Relaxed crystal structures

WBSe2S (P3m1), relaxed in HSE06+D3:
{"group": "P3m1", "cell": {"a": 3.194, "c": 19.039}, "sites": [["W", "1b", "1/3", "2/3", 0], ["S", "1c", "2/3", "1/3", 0.0807], ["S", "1c", "2/3", "1/3", 0.9193], ["Se", "1b", "1/3", "2/3", 0.2325], ["W", "1c", "2/3", "1/3", 0.3209], ["Se", "1b", "1/3", "2/3", 0.4094], ["Se", "1c", "2/3", "1/3", 0.5739], ["B", "1a", 0, 0, 0.6218], ["B", "1a", 0, 0, 0.7098], ["Se", "1b", "1/3", "2/3", 0.7577]]}

WSeS (R3m), relaxed in HSE06+D3:
{"group": "R3m", "cell": {"a": 3.181, "c": 18.235}, "sites": [["W", "3a", 0, 0, 0], ["S", "3a", 0, 0, 0.2496], ["Se", "3a", 0, 0, 0.4265]]}

WTeSe (P-6m2), relaxed in HSE06+D3:
{"group": "P-6m2", "cell": {"a": 3.335, "c": 13.013}, "sites": [["W", "1c", "1/3", "2/3", 0], ["W", "1f", "2/3", "1/3", 0.5], ["Te", "2i", "2/3", "1/3", 0.1425], ["Se", "2h", "1/3", "2/3", 0.3745]]}

W2TeSe3 (P-6m2), relaxed in HSE06+D3:
{"group": "P-6m2", "cell": {"a": 3.285, "c": 25.55}, "sites": [["W", "1c", "1/3", "2/3", 0], ["W", "2i", "2/3", "1/3", 0.2562], ["W", "1d", "1/3", "2/3", 0.5], ["Te", "2i", "2/3", "1/3", 0.0734], ["Se", "2h", "1/3", "2/3", 0.1916], ["Se", "2h", "1/3", "2/3", 0.3208], ["Se", "2i", "2/3", "1/3", 0.4354]]}

W2SeS3 (P-6m2), relaxed in HSE06+D3:
{"group": "P-6m2", "cell": {"a": 3.147, "c": 24.16}, "sites": [["W", "1c", "1/3", "2/3", 0], ["W", "2i", "2/3", "1/3", 0.2539], ["W", "1d", "1/3", "2/3", 0.5], ["Se", "2i", "2/3", "1/3", 0.0704], ["S", "2h", "1/3", "2/3", 0.1897], ["S", "2h", "1/3", "2/3", 0.3182], ["S", "2i", "2/3", "1/3", 0.4358]]}

WTeSe (P63mc), relaxed in HSE06+D3:
{"group": "P6_3mc", "cell": {"a": 3.337, "c": 12.968}, "sites": [["W", "2b", "1/3", "2/3", 0.25], ["Se", "2b", "1/3", "2/3", 0.6254], ["Te", "2b", "1/3", "2/3", 0.894]]}

WTeSe (Pnma), relaxed in HSE06+D3:
{"group": "Pnma", "cell": {"a": 5.905, "b": 3.331, "c": 13.024}, "sites": [["W", "4c", 0.1911, 0.25, 0.0068], ["Te", "4c", 0.4225, 0.25, 0.6604], ["Se", "4c", 0.0779, 0.25, 0.3988]]}

WTeSe (Pnma), no spin, relaxed in HSE06+D3:
{"group": "Pnma", "cell": {"a": 6.126, "b": 3.31, "c": 13.105}, "sites": [["W", "4c", 0.1774, 0.25, 0.0077], ["Se", "4c", 0.4205, 0.25, 0.642], ["Te", "4c", 0.0687, 0.25, 0.3846]]}

WTeSe (C2/m), relaxed in HSE06+D3:
{"group": "C2/m", "cell": {"a": 14.173, "b": 3.304, "c": 6.167, "beta": 115.48}, "sites": [["W", "4i", 0.2422, 0, 0.1703], ["Te", "4i", 0.1321, 0, 0.452], ["Se", "4i", 0.3947, 0, 0.0651]]}
